Relaxed structures from a DFT study of the aqueous equilibrium [Ba(H2O)9]²⁺ + C3H2O4²⁻ ⇌ [Ba(C3H2O4)(H2O)6] + 3 H2O; ligand, in any protonation state: malonate

They can include metastable forms and fragments. Learned potentials proposed many of the starting structures.

A dissolved species (1 Ba, 3 C, 16 H and 11 O atoms, singlet), relaxed in B3LYP-D4 in a continuum of water:
31
pbc="F F F"
Ba 0.38 0.896 -0.181
O -2.365 -1.832 1.548
C -1.562 -2.34 0.72
O -1.594 -2.104 -0.531
C -0.455 -3.242 1.241
C 0.801 -2.456 1.669
O 0.842 -1.212 1.43
O 1.718 -3.109 2.224
H -0.143 -3.959 0.466
H -0.807 -3.814 2.112
O 3.159 0.78 -0.69
O -0.588 3.548 -0.107
O -2.147 0.367 -1.454
O 1.628 2.2 1.994
O 0.722 -1.48 -1.789
O -1.75 0.848 1.721
O 0.728 1.97 -2.777
H -2.164 0.337 -2.422
H 0.024 1.871 -3.437
H 0.573 -1.408 -2.743
H 3.778 0.935 0.04
H -0.808 4.03 -0.919
H -2.514 1.41 1.525
H 1.268 3.036 2.328
H 3.499 -0.015 -1.132
H -0.096 -1.905 -1.43
H -1.27 3.813 0.53
H -2.101 -0.075 1.706
H 1.844 1.69 2.79
H -2.147 -0.582 -1.165
H 1.548 1.8 -3.267

A dissolved species (1 Ba, 3 C, 14 H and 10 O atoms, singlet), relaxed in B3LYP-D4 in a continuum of water:
28
pbc="F F F"
Ba -0.047 0.629 0.507
O -0.974 -3.071 -0.835
C -0.568 -2.132 -1.574
O -1.131 -0.992 -1.626
C 0.706 -2.328 -2.377
C 1.941 -1.751 -1.651
O 1.755 -1.071 -0.596
O 3.063 -1.988 -2.16
H 0.89 -3.394 -2.574
H 0.629 -1.809 -3.345
O 1.342 3.059 0.457
O -1.432 -1.65 1.47
O 0.05 1.328 -2.306
O 1.698 -0.114 2.564
O -0.826 1.94 2.892
O -2.626 1.633 0.005
H 1.765 3.45 1.238
H -1.098 -2.144 2.234
H -3.137 1.273 -0.737
H -1.306 2.782 2.863
H 1.823 0.315 3.424
H -0.56 1.981 -2.679
H 1.886 3.346 -0.293
H -1.245 1.443 3.612
H -1.385 -2.283 0.709
H 2.476 -0.681 2.446
H -0.414 0.458 -2.378
H -3.276 1.769 0.711

A dissolved species (1 Ba, 3 C, 12 H and 9 O atoms, singlet), relaxed in B3LYP-D4 in a continuum of water:
25
pbc="F F F"
Ba -0.127 0.488 -0.019
O 1.731 -1.328 -1.348
C 1.725 -1.927 -0.231
O 2.002 -1.346 0.861
C 1.176 -3.341 -0.175
C -0.358 -3.299 0.014
O -0.917 -2.161 0.08
O -0.959 -4.398 0.091
H 1.388 -3.889 -1.105
H 1.606 -3.904 0.667
O -1.086 3.144 0.065
O -0.521 1.027 -2.72
O -0.177 0.831 2.75
O -2.908 0.42 0.228
O 2.17 2.079 0.006
H -0.891 3.764 -0.655
H -1.006 3.674 0.874
H -1.085 1.709 -3.115
H 0.04 0.709 -3.445
H -0.723 1.486 3.212
H 0.598 0.705 3.32
H -3.456 -0.38 0.211
H -3.533 1.158 0.17
H 3.07 1.74 0.131
H 2.241 3.038 0.132

A dissolved species (1 Ba, 3 C, 14 H and 10 O atoms, singlet), relaxed in B3LYP-D4 in a continuum of water:
28
pbc="F F F"
Ba 0.375 0.322 -0.343
O -1.079 1.983 1.565
C -0.61 1.191 2.437
O 0.628 0.955 2.556
C -1.589 0.356 3.246
C -1.962 -0.921 2.465
O -1.374 -1.116 1.353
O -2.812 -1.689 2.968
H -1.15 0.047 4.207
H -2.515 0.913 3.452
O -1.388 -1.997 -1.156
O -1.992 0.626 -1.913
O 2.987 1.287 0.022
O 1.795 -1.981 0.4
O 1.545 -0.503 -2.764
O 0.607 2.695 -1.823
H -1.134 -2.904 -1.378
H -1.581 -1.992 -0.188
H -2.129 -0.335 -2.018
H -1.999 0.987 -2.812
H 3.718 1.049 -0.569
H 3.378 1.296 0.909
H 2.596 -2.285 -0.053
H 1.312 -2.793 0.622
H 1.425 -1.401 -3.111
H 1.496 0.072 -3.544
H 0.015 2.967 -2.541
H 1.437 3.169 -1.988

A dissolved species with 12 outer waters (1 Ba, 3 C, 40 H and 23 O atoms, singlet), relaxed in B3LYP-D4 in a continuum of water:
67
pbc="F F F"
Ba -0.246 0.34 -0.28
O -3.046 -2.688 0.911
C -2.081 -3.134 0.233
O -1.942 -2.946 -1.015
C -0.985 -3.905 0.958
C 0.057 -2.988 1.607
O -0.062 -1.736 1.487
O 0.995 -3.543 2.244
H -0.454 -4.577 0.268
H -1.42 -4.522 1.759
O 2.569 0.628 -0.654
O -1.725 2.795 -0.19
O -2.467 -0.456 -1.958
O 0.791 2 1.857
O 0.571 -1.996 -1.655
O -2.712 0.029 1.207
O 0.194 1.715 -2.773
H -2.183 -0.383 -2.896
H 0.228 2.664 -2.513
H 0.704 -1.879 -2.624
H 2.747 1.56 -0.405
H -1.254 3.425 -0.775
H -3.384 0.518 0.692
H 0.066 2.59 2.169
H 3.15 0.066 -0.078
H -0.256 -2.519 -1.554
H -2.604 2.591 -0.578
H -2.948 -0.925 1.119
H 0.887 1.318 2.565
H -2.448 -1.415 -1.713
H 1.097 1.485 -3.088
O -4.032 1.461 -0.871
H -3.613 0.735 -1.396
H -4.917 1.596 -1.24
O 2.666 0.611 -3.348
H 2.79 0.559 -2.365
H 3.461 1.035 -3.704
O 0.492 -0.091 3.636
H -0.405 0.284 3.807
H 0.335 -0.747 2.917
O 1.019 -1.41 -4.333
H 1.672 -0.716 -4.094
H 0.189 -0.912 -4.501
O -2.069 1.024 3.709
H -2.371 0.606 2.868
H -1.897 1.949 3.437
O 2.342 3.33 0.098
H 1.875 2.939 0.878
H 3.01 3.933 0.458
O 4.088 -1.017 0.864
H 3.672 -1.29 1.724
H 4.959 -0.666 1.102
O -1.316 0.16 -4.388
H -0.85 0.892 -3.913
H -1.752 0.564 -5.153
O 2.906 -1.851 3.171
H 2.41 -1.126 3.587
H 2.197 -2.47 2.848
O -1.474 3.468 2.419
H -1.693 3.341 1.461
H -1.508 4.421 2.586
O 1.161 -6.258 2.473
H 1.975 -6.412 2.973
H 1.1 -5.273 2.388
O 0.279 4.17 -1.545
H 1.056 4.003 -0.957
H 0.41 5.051 -1.927

A dissolved species with 12 outer waters (1 Ba, 3 C, 38 H and 22 O atoms, singlet), relaxed in B3LYP-D4 in a continuum of water:
64
pbc="F F F"
Ba -0.19 0.124 0.233
O -1.212 -3.64 -0.219
C -0.878 -2.908 -1.19
O -1.438 -1.796 -1.444
C 0.298 -3.298 -2.076
C 1.444 -2.297 -1.895
O 1.555 -1.758 -0.75
O 2.214 -2.058 -2.86
H 0.677 -4.295 -1.806
H -0.012 -3.314 -3.13
O 1.22 2.551 0.727
O -1.939 -1.655 1.647
O 0.224 1.393 -2.269
O 1.73 -0.385 2.26
O -1.553 1.572 2.345
O -2.577 1.471 -0.712
H 1.381 2.553 1.695
H -1.399 -1.809 2.46
H -3.213 1.349 0.019
H -1.557 2.535 2.228
H 1.888 0.466 2.725
H -0.16 2.283 -2.169
H 2.104 2.394 0.314
H -2.487 1.283 2.208
H -1.851 -2.465 1.094
H 2.565 -0.596 1.774
H -0.352 0.888 -2.9
H -2.232 2.388 -0.654
O 0.812 -1.445 -5.228
H 1.347 -1.725 -4.454
H 0.025 -1.027 -4.82
O -0.48 0.884 4.735
H -0.994 1.15 3.931
H -0.963 1.25 5.491
O -0.124 -1.771 3.744
H 0.635 -1.401 3.234
H -0.389 -1.01 4.3
O 0.466 -4.223 1.956
H 0.193 -3.549 2.599
H -0.077 -4.037 1.16
O 3.603 1.762 -0.449
H 4.347 2.368 -0.58
H 3.387 1.397 -1.351
O -1.289 -0.33 -3.712
H -1.317 -0.947 -2.934
H -2.169 0.113 -3.702
O 3.797 -0.873 0.534
H 3.892 0.06 0.244
H 3.091 -1.23 -0.058
O 2.823 0.704 -2.807
H 2.745 -0.276 -2.784
H 1.894 1.015 -2.704
O -3.672 0.982 -3.197
H -3.814 1.828 -3.646
H -3.337 1.219 -2.298
O -0.827 3.666 -0.813
H -0.935 4.628 -0.826
H -0.079 3.485 -0.2
O -3.854 0.32 1.584
H -3.345 -0.524 1.642
H -4.654 0.195 2.114
O 1.674 2.106 3.489
H 0.965 1.793 4.099
H 2.376 2.465 4.052

A dissolved species with 12 outer waters (1 Ba, 3 C, 42 H and 24 O atoms, singlet), relaxed in B3LYP-D4 in a continuum of water:
70
pbc="F F F"
Ba -0.187 -0.229 -0.595
O -3.224 -2.665 0.895
C -2.392 -3.388 0.269
O -2.28 -3.397 -0.992
C -1.431 -4.248 1.071
C -0.127 -3.495 1.382
O -0.078 -2.255 1.148
O 0.819 -4.167 1.874
H -1.177 -5.165 0.521
H -1.879 -4.537 2.033
O 2.557 0.12 -1.151
O -0.501 2.593 -0.547
O -2.404 -1.065 -2.344
O 0.878 1.029 1.766
O 0.279 -2.716 -2.022
O -2.83 -0.03 0.503
O 0.025 0.963 -3.233
H -1.952 -1.287 -3.185
H -0.698 1.631 -3.231
H 0.082 -2.462 -2.946
H 2.601 1.106 -1.122
H -1.135 2.845 -1.255
H -3.437 0.376 -0.135
H 1.726 1.53 1.703
H 2.853 -0.125 -2.041
H -0.539 -3.162 -1.712
H -0.864 2.882 0.316
H -3.115 -0.979 0.579
H 0.21 1.721 1.986
H -2.554 -1.933 -1.889
H 0.849 1.471 -3.428
O 2.253 2.872 -0.918
H 2.66 2.887 -0.02
H 1.28 2.874 -0.766
O 1.294 -0.57 3.938
H 1.75 -0.024 4.595
H 1.12 0.037 3.175
O 4.17 -1.241 0.699
H 3.623 -1.708 1.382
H 3.541 -0.802 0.085
O -0.532 -1.411 -4.399
H -0.542 -1.45 -5.366
H -0.264 -0.49 -4.153
O 2.839 -2.526 2.703
H 2.13 -3.139 2.375
H 2.34 -1.829 3.191
O 3.204 2.535 1.626
H 4.019 1.977 1.749
H 3.259 3.242 2.286
O -4.108 1.002 -2.697
H -4.751 1.065 -1.975
H -3.58 0.182 -2.521
O -2.864 0.983 2.994
H -3.752 1.277 3.245
H -2.948 0.648 2.062
O 2.359 2.388 -3.638
H 2.464 2.695 -2.711
H 2.242 3.194 -4.163
O 5.297 0.872 1.929
H 4.935 0.063 1.471
H 6.087 1.119 1.424
O -2.062 2.769 -2.797
H -2.288 3.531 -3.352
H -2.878 2.204 -2.754
O -2.754 -1.909 3.54
H -2.904 -2.219 2.618
H -2.758 -0.935 3.47
O -1.128 2.908 2.147
H -1.012 3.652 2.755
H -1.813 2.319 2.552
